Relaxed surfaces of SrBi2O4 (C2/c)

Miller indices refer to the conventional cell with roughly a = 16.8 Å, b = 11.7 Å, c = 12.2 Å, beta = 124.2°. A slab's termination, or an adsorbate's site, needn't be the most stable one. Unless it was free, the lattice is the bulk crystal's, which may come from another functional.

A (10-1) slab (32 Bi, 64 O and 16 Sr atoms), relaxed in r2SCAN+rVV10:
112
Lattice="11.8648 0 0 0 14.1775 0 0 0 26.4631" pbc="T T F"
O 8.591 2.743 7.739
O 9.206 9.832 7.739
O 6.688 6.446 7.961
O 11.109 13.534 7.961
Sr 10.597 1.602 8.615
Sr 8.487 5.012 8.639
Bi 4.843 5.911 8.605
Sr 7.2 8.691 8.615
Sr 9.31 12.101 8.639
Bi 1.089 12.999 8.605
Bi 7.042 1.864 8.674
Bi 10.756 8.953 8.674
Bi 3.01 2.154 8.876
Bi 2.922 9.243 8.876
Bi 0.455 5.467 8.976
Bi 5.477 12.555 8.976
O 1.247 1.069 9.064
O 4.685 8.158 9.064
O 6.128 3.914 9.216
O 2.042 4.151 9.173
O 11.669 11.003 9.216
O 3.89 11.24 9.173
O 8.443 0.172 9.304
O 9.354 7.261 9.304
O 10.813 3.918 9.512
O 6.984 11.007 9.512
O 4.133 0.15 9.594
O 1.799 7.239 9.594
O 7.644 2.321 10.693
O 4.901 5.732 10.733
O 10.154 9.41 10.693
O 1.031 12.82 10.733
O 3.343 2.331 10.923
O 2.59 9.42 10.923
O 8.03 5.45 11.064
O 0.129 5.764 11.054
O 9.767 12.539 11.064
O 5.804 12.852 11.054
O 10.518 1.502 11.169
O 7.279 8.591 11.169
Bi 6.388 4.21 11.307
Bi 11.409 11.298 11.307
Bi 8.753 0.391 11.362
Bi 9.044 7.48 11.362
Bi 4.804 0.731 11.537
Bi 1.129 7.82 11.537
Bi 10.692 3.767 11.624
Sr 2.595 4.612 11.611
Bi 7.105 10.856 11.624
Sr 3.338 11.7 11.611
Sr 1.175 0.925 11.699
Sr 4.758 8.014 11.699
O 0.669 3.256 12.351
O 5.264 10.345 12.351
O 2.603 6.909 12.59
O 3.329 13.998 12.59
O 3.329 4.02 13.873
O 2.603 11.109 13.873
O 0.669 0.584 14.113
O 5.264 7.673 14.113
Bi 10.692 0.073 14.839
Sr 1.175 2.916 14.764
Bi 7.105 7.162 14.839
Sr 4.758 10.004 14.764
Bi 4.804 3.11 14.926
Sr 3.338 6.318 14.852
Bi 1.129 10.198 14.926
Sr 2.595 13.406 14.852
Bi 8.753 3.449 15.101
Bi 9.044 10.538 15.101
Bi 11.409 6.72 15.157
Bi 6.388 13.808 15.157
O 10.518 2.338 15.295
O 7.279 9.427 15.295
O 5.804 5.166 15.409
O 9.767 5.479 15.399
O 0.129 12.254 15.409
O 8.03 12.568 15.399
O 3.343 1.509 15.54
O 2.59 8.598 15.54
O 1.031 5.198 15.73
O 4.901 12.286 15.73
O 7.644 1.52 15.771
O 10.154 8.608 15.771
O 4.133 3.69 16.869
O 1.799 10.779 16.869
O 6.984 7.011 16.951
O 10.813 14.1 16.951
O 8.443 3.669 17.159
O 11.669 7.015 17.247
O 9.354 10.757 17.159
O 6.128 14.104 17.247
O 3.89 6.778 17.291
O 2.042 13.867 17.291
O 1.247 2.771 17.399
O 4.685 9.86 17.399
Bi 5.477 5.462 17.488
Bi 0.455 12.551 17.488
Bi 3.01 1.686 17.587
Bi 2.922 8.775 17.587
Bi 7.042 1.976 17.789
Sr 10.597 2.238 17.848
Sr 9.31 5.917 17.824
Bi 10.756 9.065 17.789
Sr 7.2 9.327 17.848
Sr 8.487 13.006 17.824
Bi 1.089 5.019 17.858
Bi 4.843 12.107 17.858
O 11.109 4.484 18.502
O 6.688 11.572 18.502
O 8.591 1.097 18.724
O 9.206 8.186 18.724

A (110) slab (32 Bi, 64 O and 16 Sr atoms), relaxed in r2SCAN+rVV10:
112
Lattice="10.3441 0 0 4.4216 11.1243 0 0 0 32.8425" pbc="T T F"
Bi 5.712 3.621 7.732
Sr 9.731 2.18 8.163
O 7.661 3.378 8.156
O 5.398 5.571 8.299
O 0.996 0.201 8.387
Bi 10.903 10.314 8.722
O 8.573 0.118 8.79
Bi 2.708 1.244 8.843
Bi 3.955 9.616 8.904
O 1.684 3.015 9.005
O 12.209 8.733 9.324
O 9.56 8.602 9.365
Bi 10.747 6.852 9.552
Bi 7.287 7.609 9.686
O 5.138 3.327 9.781
O 8.733 6.121 9.804
Bi 4.337 5.278 10.251
O 6.135 0.075 10.525
O 9.642 2.606 10.453
Sr 7.709 4.125 10.614
O 2.467 1.216 10.921
O 6.077 6.153 10.991
O 4.198 9.747 10.961
Bi 11.462 2.892 11.344
Sr 8.501 0.635 11.416
O 7.55 8.587 11.462
O 10.953 6.923 11.621
Sr 4.898 1.809 11.808
Sr 9.865 9.243 11.957
O 4.024 4.147 12.231
O 7.158 2.491 12.368
Bi 13.61 8.238 12.447
Sr 6.223 10.422 12.401
O 10.6 1.387 12.813
O 8.627 4.918 12.922
O 12.304 9.869 12.856
O 8.626 10.986 13.199
Sr 6.952 6.973 13.263
O 5.035 8.531 13.443
Bi 10.366 5.89 13.545
O 9.427 7.713 13.903
Bi 7.51 3.372 14.185
Bi 4.06 4.177 14.296
O 2.651 2.327 14.372
O 5.288 2.444 14.509
O 6.131 4.96 14.452
O 12.869 8.096 14.744
Bi 10.848 1.513 14.884
Bi 3.891 0.698 15.02
Bi 11.977 10.016 15.037
O 6.208 11.006 15.004
O 13.743 11.045 15.367
O 9.417 5.744 15.723
O 7.026 7.754 15.731
Sr 4.922 9.022 15.827
Bi 9.009 7.806 16.126
Bi 12.562 6.941 16.717
Sr 6.304 5.725 17.016
O 4.2 6.993 17.111
O 12.153 9.003 17.12
O 7.827 3.702 17.475
Bi 2.913 2.924 17.823
O 5.018 3.741 17.838
Bi 9.593 4.731 17.805
Bi 6.301 2.11 17.958
O 8.701 6.651 18.099
O 1.516 1.178 18.334
O 5.095 9.788 18.391
O 4.154 1.295 18.47
Bi 7.166 10.57 18.547
Bi 9.639 0.25 18.657
O 12.144 7.034 18.94
Bi 11.204 8.857 19.298
O 6.191 6.216 19.4
O 2.6 3.761 19.644
Sr 4.274 7.774 19.579
O 12.943 9.829 19.92
O 6.548 2.235 20.029
O 9.266 4.878 19.987
Sr 5.003 4.325 20.442
Bi 7.961 6.509 20.396
O 9.991 1.132 20.475
O 7.202 10.6 20.612
Sr 11.705 5.504 20.885
Sr 1.907 1.814 21.035
O 10.618 7.824 21.222
Sr 8.648 2.987 21.426
O 3.676 6.16 21.381
Bi 5.687 0.731 21.499
O 4.338 2.407 21.922
O 7.028 5 21.882
O 5.149 8.594 21.851
Sr 13.862 10.622 22.228
O 11.013 3.547 22.318
O 7.506 1.017 22.389
Bi 6.889 9.469 22.592
O 12.838 8.626 23.039
O 1.667 0.296 23.061
Bi 3.939 7.138 23.157
Bi 10.823 7.895 23.29
O 9.361 6.014 23.518
O 12.01 6.145 23.478
O 5.121 0.608 23.837
Bi 7.271 5.131 23.939
Bi 4.096 2.378 24
O 8.576 3.505 24.052
Bi 10.667 4.433 24.12
O 5.809 3.422 24.455
O 5.828 9.176 24.543
O 9.488 0.245 24.687
Sr 7.418 1.443 24.679
Bi 1.093 0.002 25.11

A (11-1) slab (32 Bi, 64 O and 16 Sr atoms), relaxed in r2SCAN+rVV10:
112
Lattice="10.3441 0 0 -2.383 11.7312 0 0 0 34.8657" pbc="T T F"
O 8.67 5.787 7.938
Bi 0.433 6.188 8.364
Bi 7.635 7.037 9.151
O 8.602 2.434 9.312
O -0.728 7.585 9.643
O 1.865 7.627 9.616
O 0.596 4.751 9.804
Bi 4.06 8.425 10.102
Bi 0.023 2.499 10.189
Bi 0.709 9.138 10.568
Sr 7.192 3.496 10.848
O 7.58 5.914 10.849
O 5.547 9.789 11.103
Bi 3.3 4.818 11.281
O 2.76 9.55 11.278
O 4.223 6.918 11.506
O 9.758 0.744 11.707
Sr -0.369 5.886 11.802
O 9.546 3.428 11.968
O 5.138 4.255 12.03
Bi 7.304 10.212 12.119
O 0.336 8.233 12.357
Sr 4.019 11.33 12.407
O 2.667 2.981 12.675
O 7.075 1.939 12.783
O 2.035 5.56 12.825
Bi 2.312 0.695 12.939
Sr 6.26 6.292 12.951
O 4.29 0.42 13.352
Bi 9.035 1.789 13.38
Sr 2.677 7.886 13.394
O 6.938 8.585 13.587
O 6.342 11.177 13.77
O 8.668 6.023 13.863
Sr 5.007 2.724 13.954
Bi 1.698 3.951 14.303
O 3.86 9.871 14.274
O -0.561 10.778 14.418
Sr -0.943 8.319 14.509
O 1.71 1.678 14.754
O 4.699 7.195 14.853
O 6.291 4.58 15.024
Bi 5.647 9.287 15.106
O 3.478 4.279 15.317
O 1.318 8.371 15.407
Sr 1.916 10.773 15.511
Bi 8.393 5.127 15.663
Bi -1.526 11.646 16.05
Bi 4.981 5.668 16.238
O 5.074 1.282 16.252
O 7.133 6.611 16.553
O -1.878 9.475 16.581
O -0.564 6.651 16.702
Bi 7.12 1.724 16.959
O 2.587 0.086 17.208
Bi 1.652 7.543 17.25
Bi 3.652 2.066 17.615
O 2.716 9.523 17.657
Bi 8.527 7.885 17.907
O 5.868 2.958 18.164
O 7.181 0.135 18.285
O 8.515 2.998 18.313
Bi 0.322 3.941 18.628
O 0.229 8.327 18.614
Bi 4.447 9.694 18.816
Bi 7.255 4.483 19.202
Sr 1.005 10.568 19.354
O 3.986 1.238 19.458
O 1.825 5.331 19.549
Bi 10 0.322 19.76
O -0.988 5.029 19.842
O 0.605 2.414 20.012
O 3.593 7.931 20.111
Sr 6.246 1.29 20.357
O 3.482 10.562 20.448
Bi 3.605 5.658 20.563
O -0.94 11.47 20.592
Sr 0.297 6.885 20.912
O 6.979 3.586 21.003
O 6.923 10.164 21.096
O 8.709 1.024 21.279
Sr 2.626 1.723 21.472
Bi 6.612 7.82 21.486
O 1.013 9.189 21.514
Sr 9.388 3.317 21.915
Bi 2.992 8.914 21.926
O 3.269 4.049 22.041
O 8.572 7.67 22.083
O 2.636 6.628 22.19
O 4.967 1.376 22.509
Sr -1.099 10.011 22.459
Bi 5.961 11.128 22.747
O 0.165 5.354 22.836
O 6.101 6.181 22.898
Sr 5.673 3.723 23.064
O 5.889 8.865 23.159
O 1.081 2.692 23.36
O 2.544 0.06 23.587
Bi 2.003 4.791 23.585
O 7.718 11.551 23.762
O 8.068 3.695 24.016
Sr 8.456 6.113 24.017
Bi 4.595 0.472 24.297
Bi 5.28 7.11 24.677
Bi 1.244 1.184 24.764
O 4.707 4.858 25.062
O 3.439 1.982 25.25
O 6.031 2.024 25.223
O 7.046 7.175 25.554
Bi 8.013 2.572 25.714
Bi 4.871 3.421 26.502
O 6.978 3.823 26.928

A (22-1) slab (48 Bi, 96 O and 24 Sr atoms), relaxed in r2SCAN+rVV10:
168
Lattice="10.3441 0 0 2.0386 20.6947 0 0 0 34.0218" pbc="T T F"
O 8.662 6.866 7.85
Bi 10.761 7.409 8.121
Bi 7.613 8.468 8.51
O 1.838 9.268 8.676
O 9.586 9.193 8.756
Bi 3.998 10.154 8.833
Bi 11.008 11.007 9.016
O 5.468 11.884 9.15
O 2.724 11.666 9.509
Sr 3.88 13.783 9.888
O 10.926 6.643 9.995
Bi 7.179 12.617 10.055
Bi 10.145 15.165 10.063
O 1.742 14.728 10.356
O 8.568 4.267 10.472
O 7.551 8.066 10.503
O 4.201 9.292 10.694
O 10.642 10.819 11.006
O 6.16 14.112 11.009
Bi 10.321 4.672 11.285
Bi 3.257 7.216 11.347
Sr 9.934 8.428 11.41
O 9.813 16.651 11.437
Sr 7.152 5.837 11.47
O 9.546 13.975 11.751
O 6.917 11.61 11.866
Sr 2.641 10.867 12.078
O 3.774 13.061 12.103
O 5.104 7.028 12.251
Sr 6.225 9.233 12.279
O 1.995 8.528 12.437
O 9.486 6.239 12.516
Sr 9.361 11.744 12.93
Sr 1.79 14.308 12.894
Bi 5.581 12.894 13.044
O 2.825 16.423 13.006
Bi 8.769 15.522 13.057
Bi 4.857 17.169 13.108
O 8.618 9.404 13.237
O 9.739 3.659 13.333
O 2.624 6.105 13.316
Bi 11.765 17.857 13.543
O 4.727 10.876 13.637
Bi 8.421 19.929 13.647
O 3.642 18.824 13.667
O 6.287 18.929 13.68
O 7.018 5.154 13.849
O 1.276 12.068 13.754
Bi 5.004 20.64 13.789
O 7.857 0.936 13.931
O 10.517 15.943 14.09
O 5.045 0.732 14.209
O 8.442 13.603 14.337
Sr 6.306 2.841 14.446
Bi 1.664 7.64 14.448
Bi 2.262 4.108 14.538
Bi 8.973 5.249 14.474
Sr 4.974 6.374 14.631
Bi 9.614 1.717 14.673
O 6.254 8.519 14.851
O 4.239 4.04 15.006
O 5.027 16.373 15.026
O 3.449 8.376 15.209
Bi 8.357 9.269 15.248
O 2.739 14.003 15.341
Bi 4.966 10.009 15.532
O 7.094 10.984 15.482
O 9.734 11.065 15.622
O 11.999 17.942 15.571
O 8.635 19.178 15.572
O 8.653 3.304 15.735
O 1.726 5.781 15.77
Bi 1.628 12.073 15.777
O 4.652 20.692 15.797
Bi 8.508 12.711 16.201
Bi 4.48 14.634 16.329
Bi 7.699 17.207 16.253
Sr 3.945 18.336 16.324
Sr 11.393 15.712 16.481
O 1.775 3.242 16.572
O 9.264 0.877 16.691
O 6.17 2.31 16.746
O 10.564 13.362 16.694
Sr 4.988 0.131 16.829
Sr 10.66 19.223 17.193
O 5.084 5.992 17.328
O 9.478 17.044 17.276
O 6.383 18.477 17.331
O 3.529 16.112 17.45
Sr 4.255 3.642 17.541
Sr 1.358 1.018 17.698
Bi 0.823 4.72 17.693
Bi 7.948 2.147 17.769
Bi 7.14 6.643 17.821
Bi 3.676 7.281 18.245
O 2.69 19.356 18.224
O 3.577 13.573 18.252
O 6.995 16.05 18.287
O 7.013 0.176 18.45
O 5.913 8.289 18.4
O 3.649 1.412 18.451
O 8.554 8.37 18.539
Bi 10.682 9.345 18.49
O 2.565 5.351 18.681
Bi 7.291 10.085 18.773
O 1.854 10.978 18.813
O 10.62 2.981 18.996
O 11.409 15.314 19.015
O 9.394 10.836 19.171
Bi 6.034 17.637 19.349
Sr 10.674 12.98 19.391
Bi 6.674 14.105 19.548
Bi 3.042 15.246 19.483
Bi 3.64 11.714 19.574
Sr 9.342 16.513 19.576
O 7.205 5.751 19.684
O 10.602 18.622 19.813
O 5.131 3.411 19.932
O 7.791 18.418 20.091
O 8.63 14.2 20.173
Bi 2.339 19.409 20.233
O 9.36 0.425 20.342
O 4.028 7.286 20.268
O 1.662 0.53 20.355
O 10.921 8.478 20.385
Bi 9.266 20.12 20.375
Bi 3.882 1.497 20.479
O 2.68 13.249 20.706
O 5.909 15.695 20.688
O 7.029 9.95 20.785
Bi 0.447 2.185 20.914
O 2.478 2.931 21.016
Bi 6.878 3.832 20.965
Bi 10.066 6.46 20.978
Sr 3.513 5.046 21.128
Sr 6.287 7.61 21.092
O 6.162 13.115 21.506
O 3.308 10.826 21.585
Sr 9.423 10.121 21.743
O 10.544 12.326 21.771
O 1.53 6.293 21.919
Sr 2.663 8.488 21.944
O 8.731 7.744 22.156
O 6.101 5.379 22.271
O 5.834 2.703 22.585
Sr 5.714 10.926 22.612
Sr 8.496 13.517 22.552
Bi 2.047 12.138 22.675
Bi 5.327 14.682 22.737
O 9.488 5.243 23.013
O 5.006 8.535 23.016
O 1.103 10.062 23.328
O 8.097 11.288 23.519
O 7.08 15.087 23.55
O 3.562 4.626 23.666
Bi 5.502 4.189 23.959
Bi 8.469 6.737 23.967
O 4.722 12.711 24.027
Sr 1.424 5.572 24.134
O 2.58 7.688 24.512
O 10.179 7.471 24.871
Bi 4.64 8.347 25.006
Bi 1.305 9.201 25.189
O 3.465 10.086 25.346
O 6.061 10.161 25.266
Bi 8.034 10.886 25.511
Bi 4.887 11.945 25.901
O 6.986 12.488 26.172
